Relaxed structures from a DFT study of these cases:
- tetrakis(dimethylamido)hafnium adsorbed on a full inhibitor layer of ethanol (bound by EtOH + OH* → C2H5O* + H2O; 5.4 per nm²), less one molecule per cell, on amorphous Al2O3 with 7.2 OH per nm²
- the reaction [C2H5O]* + Hf(NMe2)4 → NMe2* + [C2H5O]Hf(NMe2)3 (Hf(NMe2)4 = tetrakis(dimethylamido)hafnium) at a full inhibitor layer of ethanol (bound by EtOH + OH* → C2H5O* + H2O; 5.4 per nm²), less one molecule per cell, on amorphous Al2O3 with 7.2 OH per nm²
- the reaction O-H* + Hf(NMe2)4 → O-Hf(NMe2)3* + HNMe2 (Hf(NMe2)4 = tetrakis(dimethylamido)hafnium) at a full inhibitor layer of ethanol (bound by EtOH + OH* → C2H5O* + H2O; 5.4 per nm²), less one molecule per cell, on amorphous Al2O3 with 7.2 OH per nm²
- the reaction O-H* + Hf(NMe2)4 → O-Hf(NMe2)3* + HNMe2 (Hf(NMe2)4 = tetrakis(dimethylamido)hafnium) at a full inhibitor layer of ethanol (bound by EtOH + OH* → C2H5O* + H2O; 5.4 per nm²) on amorphous Al2O3 with 7.2 OH per nm²
- the reaction [C2H5O]* + Hf(NMe2)4 → NMe2* + [C2H5O]Hf(NMe2)3 (Hf(NMe2)4 = tetrakis(dimethylamido)hafnium) at a full inhibitor layer of ethanol (bound by EtOH + OH* → C2H5O* + H2O; 5.4 per nm²) on amorphous Al2O3 with 7.2 OH per nm²
- tetrakis(dimethylamido)hafnium adsorbed on a full inhibitor layer of ethanol (bound by EtOH + OH* → C2H5O* + H2O; 5.4 per nm²) on amorphous Al2O3 with 7.2 OH per nm²

They can include metastable forms and reference structures, such as a clean host or a free molecule. Learned potentials proposed many of the starting structures, and made any amorphous part.

A slab (Al36C16H51HfN3O61), relaxed in r2SCAN+rVV10 with the first 52 atoms held:
168
Lattice="10.3634 0 0 -0.0736 10.699 0 0 0 32.5" pbc="T T F"
H 0.559 4.656 6
H 9.607 0.713 6.199
H 5.632 10.403 6.731
O 0.467 5.129 6.829
O 9.748 10.666 6.761
H 9.216 6.821 7.071
O 5.081 10.394 7.52
H 5.85 3.325 7.611
H 1.074 0.032 7.696
O 8.667 6.339 7.703
O 9.895 2.857 7.856
O 7.309 9.059 7.923
O 7.394 1.112 8.008
O 5.21 2.731 8.013
O 2.407 3.369 8.13
Al 9.449 4.684 8.081
Al 1.776 5.05 8.104
O 2.843 6.349 8.106
Al 8.641 10.293 8.097
O 1.708 0.529 8.281
Al 1.059 2.227 8.485
Al 5.694 1.061 8.626
O 7.882 4.029 8.639
O 9.609 8.793 8.656
Al 8.473 2.212 8.85
Al 5.698 9.097 8.78
Al 8.071 7.672 8.858
O 3.776 9.044 9.201
Al 3.864 3.176 9.336
O 0.419 4.942 9.326
O 9.387 0.712 9.424
Al 3.141 7.388 9.432
O 4.031 1.361 9.509
O 6.329 7.542 9.528
Al 2.936 10.63 9.5
O 5.972 10.427 9.972
Al 6.879 4.149 10.114
O 0.801 2.328 10.245
O 5.134 4.168 10.174
Al 10.305 8.272 10.16
O 1.593 7.613 10.329
O 9.011 7.104 10.36
O 7.605 2.534 10.503
O 2.728 4.054 10.619
Al 0.226 0.58 10.739
O 4.096 6.629 10.674
Al 0.954 4.024 10.781
O 1.936 10.629 10.955
O 7.274 5.504 11.122
Al 5.875 6.843 11.183
O 9.971 9.604 11.252
Al 4.009 4.947 11.604
Al 5.896 10.104 11.646
Al 8.894 5.901 11.67
O 10.06 4.54 11.931
Al 8.017 1.83 12.101
Al 2.081 7.297 12.055
O 9.719 1.279 12.214
O 6.397 8.436 12.24
O 4.394 10.565 12.489
O 6.869 0.568 12.59
O 2.5 5.659 12.61
O 5.234 5.971 12.626
O 0.373 7.497 12.587
O 4.496 3.559 12.732
Al 2.559 10.438 12.672
Al 10.118 9.186 12.913
O 2.769 8.58 13.049
O 7.617 3.15 13.187
O 2.279 1.482 13.331
O 8.712 5.992 13.457
O 0.917 10.263 13.553
Al 0.346 1.248 13.761
Al 3.521 2.559 13.778
Al 5.99 3.329 13.769
Al 9.573 4.371 13.841
Al 7.143 8.418 13.94
Al 5.459 0.214 14.009
O 8.906 8.519 14.005
Al 10.054 7 14.168
O 0.03 2.893 14.332
Al 2.263 5.433 14.349
Al 5.137 6.166 14.328
O 5.061 1.884 14.451
O 0.545 5.488 14.585
O 6.719 9.946 14.784
O 2.895 3.842 14.902
O 3.506 6.658 14.894
O 6.579 7.035 14.873
Al 2.832 8.403 14.914
O 4.097 9.863 14.896
O 9.433 0.778 15.012
O 5.832 4.634 14.961
O 0.97 7.944 15.103
O 8.586 4.248 15.413
Al 9.182 2.523 15.722
Al 7.294 5.415 15.666
Al 8.071 0.009 15.796
H 4.188 9.887 15.864
H 0.865 8.051 16.058
O 7.499 1.714 16.162
C 2.684 3.436 16.304
H 1.631 3.175 16.416
H 3.284 2.535 16.454
H 2.399 0.139 16.557
O 2.745 8.794 16.667
H 4.889 1.141 16.794
H 0.954 9.829 16.947
H 6.304 3.142 17.042
H 4.187 4.761 17.12
H 2.55 5.442 17.13
C 2.037 9.932 17.125
O 10.016 2.433 17.241
O 8.205 9.728 17.185
C 6.72 2.159 17.284
C 3.13 4.522 17.252
O 7.243 5.814 17.314
C 5.611 1.184 17.611
H 10.271 6.365 17.646
H 6.009 0.184 17.794
H 0.332 4.305 17.764
H 5.61 8.101 17.898
H 9.69 0.268 18.087
H 7.391 2.289 18.14
C 10.181 3.439 18.201
H 2.973 4.18 18.276
C 9.003 10.084 18.31
H 0.642 7.794 18.405
H 5.083 1.505 18.511
H 9.681 9.253 18.522
H 9.206 3.81 18.561
C 0.223 6.795 18.602
C 2.28 10.178 18.598
H 3.326 10.421 18.785
H 1.731 0.304 18.949
C 5.256 8.183 18.93
H 1.056 6.182 18.982
H 4.211 7.84 18.957
H 1.588 2.551 19.05
Hf 7.574 6.191 19.169
H 2.037 9.287 19.181
H 5.25 9.252 19.192
H 7.597 0.518 19.428
C 0.616 2.925 19.382
N 9.481 6.839 19.531
H 5.346 4.369 19.597
C 8.17 10.346 19.55
N 6.1 7.428 19.833
H 7.553 9.477 19.79
H 0.091 2.1 19.87
H 0.779 3.715 20.119
H 6.068 2.848 20.158
C 5.993 3.928 20.364
N 7.292 4.564 20.372
H 8.83 10.544 20.401
H 10.247 8.459 20.667
C 9.868 7.433 20.793
H 8.357 2.887 21.104
C 5.696 7.598 21.209
C 8.176 3.95 21.335
H 5.475 4.036 21.33
H 9.142 4.457 21.347
H 0.297 6.85 21.289
H 4.637 7.329 21.356
H 9.015 7.482 21.478
H 5.811 8.642 21.543
H 6.293 6.964 21.871
H 7.757 3.988 22.353

A slab (Al36C10H34O61), relaxed in r2SCAN+rVV10 with the first 52 atoms held:
141
Lattice="10.3634 0 0 -0.0736 10.699 0 0 0 27.5" pbc="T T F"
H 0.559 4.656 6
H 9.607 0.713 6.199
H 5.632 10.403 6.731
O 0.467 5.129 6.829
O 9.748 10.666 6.761
H 9.216 6.821 7.071
O 5.081 10.394 7.52
H 5.85 3.325 7.611
H 1.074 0.032 7.696
O 8.667 6.339 7.703
O 9.895 2.857 7.856
O 7.309 9.059 7.923
O 7.394 1.112 8.008
O 5.21 2.731 8.013
O 2.407 3.369 8.13
Al 9.449 4.684 8.081
Al 1.776 5.05 8.104
O 2.843 6.349 8.106
Al 8.641 10.293 8.097
O 1.708 0.529 8.281
Al 1.059 2.227 8.485
Al 5.694 1.061 8.626
O 7.882 4.029 8.639
O 9.609 8.793 8.656
Al 8.473 2.212 8.85
Al 5.698 9.097 8.78
Al 8.071 7.672 8.858
O 3.776 9.044 9.201
Al 3.864 3.176 9.336
O 0.419 4.942 9.326
O 9.387 0.712 9.424
Al 3.141 7.388 9.432
O 4.031 1.361 9.509
O 6.329 7.542 9.528
Al 2.936 10.63 9.5
O 5.972 10.427 9.972
Al 6.879 4.149 10.114
O 0.801 2.328 10.245
O 5.134 4.168 10.174
Al 10.305 8.272 10.16
O 1.593 7.613 10.329
O 9.011 7.104 10.36
O 7.605 2.534 10.503
O 2.728 4.054 10.619
Al 0.226 0.58 10.739
O 4.096 6.629 10.674
Al 0.954 4.024 10.781
O 1.936 10.629 10.955
O 7.274 5.504 11.122
Al 5.875 6.843 11.183
O 9.971 9.604 11.252
Al 4.009 4.947 11.604
Al 5.874 10.119 11.636
Al 8.894 5.92 11.708
O 10.087 4.57 11.964
Al 7.999 1.822 12.099
Al 1.995 7.282 12.084
O 9.713 1.305 12.187
O 6.361 8.453 12.192
O 4.378 10.563 12.482
O 6.856 0.559 12.587
O 2.485 5.649 12.587
O 5.24 5.967 12.62
O 0.297 7.451 12.696
Al 2.549 10.427 12.693
O 4.484 3.589 12.774
Al 10.101 9.158 12.908
O 2.746 8.554 13.051
O 7.577 3.122 13.176
O 2.288 1.488 13.308
O 8.65 5.927 13.523
O 0.896 10.263 13.525
Al 0.349 1.242 13.709
Al 3.5 2.58 13.802
Al 5.993 3.37 13.796
Al 9.743 4.363 13.863
Al 7.071 8.527 13.868
Al 5.369 0.27 14.004
O 8.818 8.623 13.956
O 0.146 2.87 14.341
Al 2.286 5.439 14.324
Al 5.149 6.177 14.319
O 5.05 1.934 14.502
Al 9.97 7.064 14.467
O 0.59 5.534 14.594
O 6.512 7.16 14.8
O 6.58 9.991 14.784
O 9.362 0.797 14.898
O 2.922 3.872 14.936
O 6.035 4.743 14.935
O 3.518 6.641 14.858
Al 2.833 8.391 14.916
O 3.82 10.071 14.862
Al 7.665 5.638 15.104
O 0.995 8.08 15.196
O 8.647 4.166 15.387
Al 9.229 2.491 15.716
Al 7.986 10.657 15.7
H 3.692 10.277 15.801
O 8.865 6.783 15.945
H 0.924 8.216 16.152
O 7.603 1.603 16.329
C 2.661 3.53 16.345
H 8.542 7.644 16.295
H 3.175 2.582 16.527
H 1.586 3.386 16.46
H 1.411 1.152 16.679
O 2.929 8.585 16.696
O 8.312 9.382 16.837
H 5.049 0.936 16.986
H 6.357 3.04 17.082
H 4.255 4.764 17.122
H 2.66 5.546 17.144
O 10.171 2.376 17.186
H 4.928 8.885 17.178
C 3.186 4.597 17.271
H 0.048 0.322 17.38
C 0.615 1.26 17.444
C 6.81 2.098 17.408
H 4.344 7.239 17.374
C 4.048 8.294 17.492
C 5.738 1.112 17.815
H 6.169 0.154 18.117
C 8.607 9.401 18.222
H 7.476 2.316 18.25
H 3.023 4.272 18.301
H 9.67 9.167 18.374
H 7.938 7.383 18.58
H 8.448 10.407 18.637
H 5.16 1.502 18.656
C 1.253 1.361 18.815
H 6.695 8.617 18.833
H 1.879 2.253 18.888
H 1.867 0.482 19.023
C 7.754 8.391 18.961
C 3.739 8.568 18.952
H 3.535 9.629 19.109
H 2.853 8.005 19.253
H 0.48 1.439 19.582
H 4.569 8.276 19.599
H 7.986 8.399 20.028

A slab (Al36C10H34O61), relaxed in r2SCAN+rVV10 with the first 52 atoms held:
141
Lattice="10.3634 0 0 -0.0736 10.699 0 0 0 27.5" pbc="T T F"
H 0.559 4.656 6
H 9.607 0.713 6.199
H 5.632 10.403 6.731
O 0.467 5.129 6.829
O 9.748 10.666 6.761
H 9.216 6.821 7.071
O 5.081 10.394 7.52
H 5.85 3.325 7.611
H 1.074 0.032 7.696
O 8.667 6.339 7.703
O 9.895 2.857 7.856
O 7.309 9.059 7.923
O 7.394 1.112 8.008
O 5.21 2.731 8.013
O 2.407 3.369 8.13
Al 9.449 4.684 8.081
Al 1.776 5.05 8.104
O 2.843 6.349 8.106
Al 8.641 10.293 8.097
O 1.708 0.529 8.281
Al 1.059 2.227 8.485
Al 5.694 1.061 8.626
O 7.882 4.029 8.639
O 9.609 8.793 8.656
Al 8.473 2.212 8.85
Al 5.698 9.097 8.78
Al 8.071 7.672 8.858
O 3.776 9.044 9.201
Al 3.864 3.176 9.336
O 0.419 4.942 9.326
O 9.387 0.712 9.424
Al 3.141 7.388 9.432
O 4.031 1.361 9.509
O 6.329 7.542 9.528
Al 2.936 10.63 9.5
O 5.972 10.427 9.972
Al 6.879 4.149 10.114
O 0.801 2.328 10.245
O 5.134 4.168 10.174
Al 10.305 8.272 10.16
O 1.593 7.613 10.329
O 9.011 7.104 10.36
O 7.605 2.534 10.503
O 2.728 4.054 10.619
Al 0.226 0.58 10.739
O 4.096 6.629 10.674
Al 0.954 4.024 10.781
O 1.936 10.629 10.955
O 7.274 5.504 11.122
Al 5.875 6.843 11.183
O 9.971 9.604 11.252
Al 4.009 4.947 11.604
Al 5.875 10.12 11.636
Al 8.894 5.921 11.706
O 10.086 4.571 11.963
Al 8 1.822 12.097
Al 1.999 7.281 12.084
O 9.714 1.301 12.192
O 6.363 8.454 12.194
O 4.379 10.565 12.482
O 6.858 0.557 12.589
O 2.487 5.648 12.589
O 5.241 5.967 12.619
O 0.3 7.453 12.698
Al 2.551 10.425 12.693
O 4.485 3.589 12.772
Al 10.103 9.159 12.908
O 2.749 8.552 13.053
O 7.578 3.121 13.174
O 2.289 1.486 13.31
O 8.651 5.933 13.518
O 0.899 10.261 13.526
Al 0.356 1.242 13.714
Al 3.504 2.577 13.797
Al 5.995 3.372 13.794
Al 9.742 4.365 13.858
Al 7.074 8.531 13.87
Al 5.376 0.271 14.004
O 8.822 8.629 13.961
O 0.146 2.873 14.339
Al 2.286 5.434 14.326
Al 5.148 6.179 14.319
O 5.055 1.935 14.5
Al 9.974 7.064 14.465
O 0.591 5.534 14.592
O 6.511 7.164 14.799
O 6.589 9.996 14.79
O 9.388 0.798 14.926
O 2.919 3.863 14.933
O 6.033 4.746 14.932
O 3.518 6.637 14.861
Al 2.834 8.389 14.919
O 3.828 10.07 14.861
Al 7.665 5.641 15.097
O 0.999 8.078 15.205
O 8.643 4.17 15.376
Al 9.232 2.503 15.72
Al 8.003 10.652 15.708
H 3.706 10.269 15.802
O 8.864 6.781 15.939
H 0.914 8.211 16.16
O 7.618 1.597 16.34
C 2.653 3.501 16.335
H 8.551 7.645 16.29
H 1.581 3.33 16.44
H 3.193 2.566 16.514
O 2.949 8.587 16.699
O 8.352 9.375 16.837
H 1.327 1.104 16.916
H 5.052 0.94 16.972
H 6.36 3.041 17.062
H 4.204 4.774 17.137
H 2.588 5.511 17.143
H 4.985 8.83 17.051
O 10.152 2.47 17.207
C 3.14 4.576 17.273
C 6.809 2.103 17.403
H 4.329 7.248 17.453
C 4.095 8.325 17.467
H 10.225 0.436 17.589
C 0.496 1.332 17.612
C 5.732 1.121 17.806
H 6.157 0.166 18.123
C 8.452 9.343 18.249
H 7.465 2.331 18.251
H 2.973 4.244 18.299
H 9.704 7.583 18.306
H 0.239 9.112 18.326
H 5.148 1.521 18.638
C 9.705 8.606 18.689
H 7.565 8.839 18.658
H 8.459 10.362 18.661
C 3.882 8.772 18.9
H 3.676 9.845 18.938
C 1.055 1.51 19.01
H 1.731 2.367 19.047
H 1.603 0.62 19.329
H 3.026 8.25 19.335
H 4.763 8.568 19.514
H 0.246 1.697 19.72
H 9.76 8.562 19.779

A slab (Al36C18H58HfN4O61), relaxed in r2SCAN+rVV10 with the first 52 atoms held:
178
Lattice="10.3634 0 0 -0.0736 10.699 0 0 0 32.5" pbc="T T F"
H 0.559 4.656 6
H 9.607 0.713 6.199
H 5.632 10.403 6.731
O 0.467 5.129 6.829
O 9.748 10.666 6.761
H 9.216 6.821 7.071
O 5.081 10.394 7.52
H 5.85 3.325 7.611
H 1.074 0.032 7.696
O 8.667 6.339 7.703
O 9.895 2.857 7.856
O 7.309 9.059 7.923
O 7.394 1.112 8.008
O 5.21 2.731 8.013
O 2.407 3.369 8.13
Al 9.449 4.684 8.081
Al 1.776 5.05 8.104
O 2.843 6.349 8.106
Al 8.641 10.293 8.097
O 1.708 0.529 8.281
Al 1.059 2.227 8.485
Al 5.694 1.061 8.626
O 7.882 4.029 8.639
O 9.609 8.793 8.656
Al 8.473 2.212 8.85
Al 5.698 9.097 8.78
Al 8.071 7.672 8.858
O 3.776 9.044 9.201
Al 3.864 3.176 9.336
O 0.419 4.942 9.326
O 9.387 0.712 9.424
Al 3.141 7.388 9.432
O 4.031 1.361 9.509
O 6.329 7.542 9.528
Al 2.936 10.63 9.5
O 5.972 10.427 9.972
Al 6.879 4.149 10.114
O 0.801 2.328 10.245
O 5.134 4.168 10.174
Al 10.305 8.272 10.16
O 1.593 7.613 10.329
O 9.011 7.104 10.36
O 7.605 2.534 10.503
O 2.728 4.054 10.619
Al 0.226 0.58 10.739
O 4.096 6.629 10.674
Al 0.954 4.024 10.781
O 1.936 10.629 10.955
O 7.274 5.504 11.122
Al 5.875 6.843 11.183
O 9.971 9.604 11.252
Al 4.009 4.947 11.604
Al 5.876 10.122 11.637
Al 8.893 5.921 11.703
O 10.084 4.572 11.96
Al 8.003 1.823 12.096
Al 2.005 7.278 12.085
O 9.713 1.291 12.205
O 6.365 8.455 12.191
O 4.38 10.564 12.486
O 6.86 0.562 12.586
O 2.487 5.642 12.591
O 5.238 5.97 12.618
O 0.309 7.454 12.699
Al 2.551 10.421 12.692
O 4.496 3.586 12.764
Al 10.108 9.159 12.905
O 2.756 8.547 13.056
O 7.586 3.126 13.17
O 2.29 1.481 13.31
O 8.651 5.943 13.512
O 0.902 10.258 13.53
Al 0.362 1.243 13.73
Al 3.512 2.57 13.78
Al 6.003 3.367 13.795
Al 9.731 4.364 13.852
Al 7.081 8.53 13.866
Al 5.38 0.267 14.009
O 8.828 8.63 13.956
O 0.135 2.878 14.334
Al 2.281 5.42 14.328
Al 5.146 6.175 14.318
O 5.056 1.932 14.494
Al 9.981 7.066 14.462
O 0.586 5.53 14.594
O 6.509 7.165 14.794
O 6.603 9.996 14.779
O 2.911 3.842 14.919
O 6.034 4.745 14.928
O 3.515 6.619 14.866
Al 2.844 8.378 14.922
O 3.843 10.055 14.871
O 9.443 0.803 15.001
Al 7.661 5.653 15.089
O 1.01 8.071 15.212
O 8.635 4.186 15.368
Al 9.232 2.523 15.747
Al 8.005 10.664 15.709
H 3.734 10.241 15.816
O 8.868 6.79 15.936
H 0.947 8.166 16.173
O 7.557 1.612 16.267
C 2.666 3.413 16.305
H 8.547 7.655 16.279
H 3.131 2.427 16.405
H 1.586 3.306 16.435
O 2.971 8.557 16.704
O 8.311 9.382 16.834
H 5.026 0.872 17.022
H 6.262 3.018 16.996
H 5.013 8.799 17.027
H 4.346 4.53 17.072
H 2.785 5.359 17.246
H 0.434 0.643 17.33
C 6.763 2.108 17.342
C 3.283 4.386 17.278
N 10.063 2.609 17.369
H 4.366 7.215 17.434
C 4.129 8.292 17.456
H 9.554 4.612 17.714
C 5.744 1.095 17.814
C 0.407 1.52 17.985
H 6.22 0.159 18.121
H 1.459 1.785 18.215
H 7.438 2.386 18.16
C 10.044 3.775 18.217
C 8.621 9.342 18.214
H 3.169 3.993 18.291
H 9.71 9.26 18.347
H 8.245 7.227 18.395
H 0.7 4.108 18.491
H 5.19 1.486 18.671
H 8.321 10.276 18.711
H 6.846 8.249 18.755
H 10.332 1.204 18.946
C 7.929 8.16 18.865
C 3.935 8.738 18.892
H 3.704 9.804 18.929
H 9.522 3.595 19.176
H 3.104 8.2 19.348
H 4.83 8.557 19.494
H 0.961 8.016 19.697
H 2.819 0.916 19.793
H 10.206 6.646 19.765
H 8.181 8.108 19.925
H 7.976 1.587 20.294
C 0.545 7.251 20.357
H 1.383 2.723 20.706
H 1.368 6.584 20.66
H 6.64 10.151 20.712
C 2.542 0.91 20.854
O 1.458 0.04 21.027
H 3.072 2.976 21.178
C 8.435 1.427 21.283
H 9.417 1.91 21.265
C 2.206 2.32 21.301
H 3.41 0.531 21.412
N 10.26 7.856 21.503
N 8.554 0.019 21.599
C 7.184 10.082 21.668
H 8.858 6.303 21.824
H 7.279 9.022 21.917
Hf 10.293 9.852 21.934
H 7.813 1.957 22.02
H 1.915 2.331 22.354
C 9.652 6.854 22.353
H 6.549 10.552 22.435
H 0.025 6.109 22.693
H 9.21 7.314 23.241
H 1.962 8.953 23.72
N 0.127 9.961 23.951
H 8.821 0.267 24.516
C 1.335 9.386 24.509
H 1.943 10.136 25.037
C 9.646 10.544 24.968
H 1.111 8.58 25.223
H 10.236 0.647 25.516
H 9.335 9.796 25.713

A slab (Al36C10H35NO60), relaxed in r2SCAN+rVV10 with the first 52 atoms held:
142
Lattice="10.3634 0 0 -0.0736 10.699 0 0 0 32.5" pbc="T T F"
H 0.559 4.656 6
H 9.607 0.713 6.199
H 5.632 10.403 6.731
O 0.467 5.129 6.829
O 9.748 10.666 6.761
H 9.216 6.821 7.071
O 5.081 10.394 7.52
H 5.85 3.325 7.611
H 1.074 0.032 7.696
O 8.667 6.339 7.703
O 9.895 2.857 7.856
O 7.309 9.059 7.923
O 7.394 1.112 8.008
O 5.21 2.731 8.013
O 2.407 3.369 8.13
Al 9.449 4.684 8.081
Al 1.776 5.05 8.104
O 2.843 6.349 8.106
Al 8.641 10.293 8.097
O 1.708 0.529 8.281
Al 1.059 2.227 8.485
Al 5.694 1.061 8.626
O 7.882 4.029 8.639
O 9.609 8.793 8.656
Al 8.473 2.212 8.85
Al 5.698 9.097 8.78
Al 8.071 7.672 8.858
O 3.776 9.044 9.201
Al 3.864 3.176 9.336
O 0.419 4.942 9.326
O 9.387 0.712 9.424
Al 3.141 7.388 9.432
O 4.031 1.361 9.509
O 6.329 7.542 9.528
Al 2.936 10.63 9.5
O 5.972 10.427 9.972
Al 6.879 4.149 10.114
O 0.801 2.328 10.245
O 5.134 4.168 10.174
Al 10.305 8.272 10.16
O 1.593 7.613 10.329
O 9.011 7.104 10.36
O 7.605 2.534 10.503
O 2.728 4.054 10.619
Al 0.226 0.58 10.739
O 4.096 6.629 10.674
Al 0.954 4.024 10.781
O 1.936 10.629 10.955
O 7.274 5.504 11.122
Al 5.875 6.843 11.183
O 9.971 9.604 11.252
Al 4.009 4.947 11.604
Al 5.878 10.121 11.636
Al 8.894 5.923 11.705
O 10.083 4.57 11.961
Al 8.005 1.824 12.095
Al 2.001 7.276 12.083
O 9.715 1.291 12.207
O 6.366 8.455 12.192
O 4.381 10.564 12.484
O 6.86 0.563 12.585
O 2.487 5.643 12.591
O 5.237 5.971 12.62
O 0.302 7.448 12.694
Al 2.552 10.421 12.69
O 4.5 3.585 12.76
Al 10.109 9.155 12.905
O 2.753 8.547 13.052
O 7.59 3.128 13.17
O 2.292 1.48 13.311
O 8.647 5.939 13.516
O 0.903 10.256 13.527
Al 0.365 1.24 13.731
Al 3.514 2.571 13.777
Al 6.005 3.368 13.793
Al 9.727 4.358 13.853
Al 7.079 8.527 13.866
Al 5.382 0.267 14.006
O 8.827 8.627 13.956
O 0.138 2.875 14.337
Al 2.278 5.424 14.328
Al 5.143 6.176 14.32
O 5.058 1.932 14.492
Al 9.972 7.061 14.464
O 0.582 5.527 14.594
O 6.507 7.164 14.798
O 6.605 9.996 14.778
O 2.916 3.847 14.913
O 6.032 4.744 14.927
O 3.512 6.625 14.87
Al 2.836 8.381 14.917
O 3.846 10.053 14.866
O 9.455 0.796 15.01
Al 7.659 5.647 15.094
O 1 8.068 15.198
O 8.635 4.179 15.373
Al 8.007 10.662 15.705
Al 9.246 2.519 15.758
H 3.728 10.248 15.808
O 8.862 6.786 15.944
H 0.946 8.171 16.16
O 7.574 1.608 16.278
C 2.673 3.422 16.3
H 8.538 7.646 16.297
H 3.127 2.43 16.398
H 1.593 3.326 16.436
O 2.922 8.583 16.696
O 8.291 9.382 16.846
H 5.039 0.881 16.987
H 6.293 3.02 17.019
H 4.369 4.52 17.057
H 4.939 8.845 17.132
H 2.819 5.367 17.235
H 0.542 0.677 17.334
C 3.306 4.389 17.268
C 6.777 2.097 17.355
N 10.093 2.611 17.374
H 4.283 7.259 17.516
C 4.036 8.334 17.514
H 9.505 4.59 17.735
C 5.74 1.09 17.798
C 0.478 1.55 17.99
H 6.201 0.149 18.107
H 1.516 1.854 18.233
H 7.447 2.351 18.185
C 10.03 3.771 18.23
C 8.716 9.444 18.195
H 3.194 4.001 18.282
H 9.805 9.31 18.25
H 0.672 4.142 18.501
H 5.169 1.481 18.643
H 8.267 7.379 18.628
H 8.504 10.435 18.619
H 0.04 1.216 18.947
C 3.751 8.79 18.932
H 3.525 9.859 18.948
C 8.023 8.372 19.012
H 6.939 8.499 18.964
H 9.52 3.56 19.188
H 2.885 8.257 19.328
H 4.603 8.604 19.591
H 8.334 8.42 20.057

A molecule (C8H23HfN3O), relaxed in r2SCAN+rVV10:
36
C8H23HfN3O
C -1.333 -2.494 -2.456
C 0.161 -2.34 -2.24
O 0.446 -1.275 -1.38
H -1.545 -3.341 -3.113
H -1.749 -1.593 -2.91
H -1.84 -2.66 -1.503
H 0.575 -3.266 -1.82
H 0.664 -2.17 -3.2
Hf 0.256 0.059 0.011
C 2.001 -0.032 2.66
N 1.031 -0.612 1.76
C 0.656 -1.956 2.153
H 2.921 -0.634 2.712
H 2.272 0.972 2.329
H 1.606 0.043 3.684
H -0.069 -2.38 1.448
H 0.189 -1.973 3.149
H 1.521 -2.636 2.181
C 2.535 1.68 -1.068
N 1.211 1.781 -0.487
C 0.743 3.147 -0.435
H 2.86 0.635 -1.119
H 3.282 2.226 -0.473
H 2.569 2.085 -2.09
H -0.261 3.19 -0.01
H 1.4 3.776 0.185
H 0.71 3.606 -1.435
C -2.494 0.438 1.565
N -1.69 0.504 0.368
C -2.463 0.904 -0.792
H -1.883 0.129 2.415
H -2.941 1.414 1.806
H -3.324 -0.278 1.461
H -3.283 0.202 -1.006
H -2.906 1.902 -0.661
H -1.83 0.947 -1.687
